Relaxed crystal structures

Tc2Co3Al (Cmmm), relaxed in r2SCAN:
{"group": "Cmmm", "cell": {"a": 4.12, "b": 12.302, "c": 2.985}, "sites": [["Tc", "4i", 0, 0.3359, 0], ["Co", "2c", 0.5, 0, 0.5], ["Co", "4j", 0, 0.1669, 0.5], ["Al", "2a", 0, 0, 0]]}

Re2Co3Al (Cmmm), relaxed in r2SCAN:
{"group": "Cmmm", "cell": {"a": 4.143, "b": 12.553, "c": 2.842}, "sites": [["Re", "4i", 0, 0.3256, 0], ["Co", "2c", 0.5, 0, 0.5], ["Co", "4j", 0, 0.1549, 0.5], ["Al", "2a", 0, 0, 0]]}

Tc2Co3Al (Cmmm), no spin, relaxed in r2SCAN:
{"group": "Cmmm", "cell": {"a": 3.719, "b": 10.763, "c": 3.596}, "sites": [["Tc", "4i", 0, 0.3272, 0], ["Co", "2c", 0.5, 0, 0.5], ["Co", "4j", 0, 0.1702, 0.5], ["Al", "2a", 0, 0, 0]]}

Re2Co3Al (Cmmm), no spin, relaxed in r2SCAN:
{"group": "Cmmm", "cell": {"a": 3.766, "b": 10.751, "c": 3.605}, "sites": [["Re", "4i", 0, 0.3276, 0], ["Co", "2c", 0.5, 0, 0.5], ["Co", "4j", 0, 0.1699, 0.5], ["Al", "2a", 0, 0, 0]]}

Mn2Ir3Al (Cmmm), relaxed in r2SCAN:
{"group": "Cmmm", "cell": {"a": 4.255, "b": 12.799, "c": 3.037}, "sites": [["Mn", "4i", 0, 0.3323, 0], ["Ir", "2c", 0.5, 0, 0.5], ["Ir", "4j", 0, 0.163, 0.5], ["Al", "2a", 0, 0, 0]]}

Mn2Rh3Al (Cmmm), relaxed in r2SCAN:
{"group": "Cmmm", "cell": {"a": 4.241, "b": 12.772, "c": 3.043}, "sites": [["Mn", "4i", 0, 0.3318, 0], ["Rh", "2c", 0.5, 0, 0.5], ["Rh", "4j", 0, 0.1622, 0.5], ["Al", "2a", 0, 0, 0]]}

Re2Ir3Al (Cmmm), relaxed in r2SCAN:
{"group": "Cmmm", "cell": {"a": 3.879, "b": 11.658, "c": 3.826}, "sites": [["Re", "4i", 0, 0.322, 0], ["Ir", "2c", 0.5, 0, 0.5], ["Ir", "4j", 0, 0.17, 0.5], ["Al", "2a", 0, 0, 0]]}
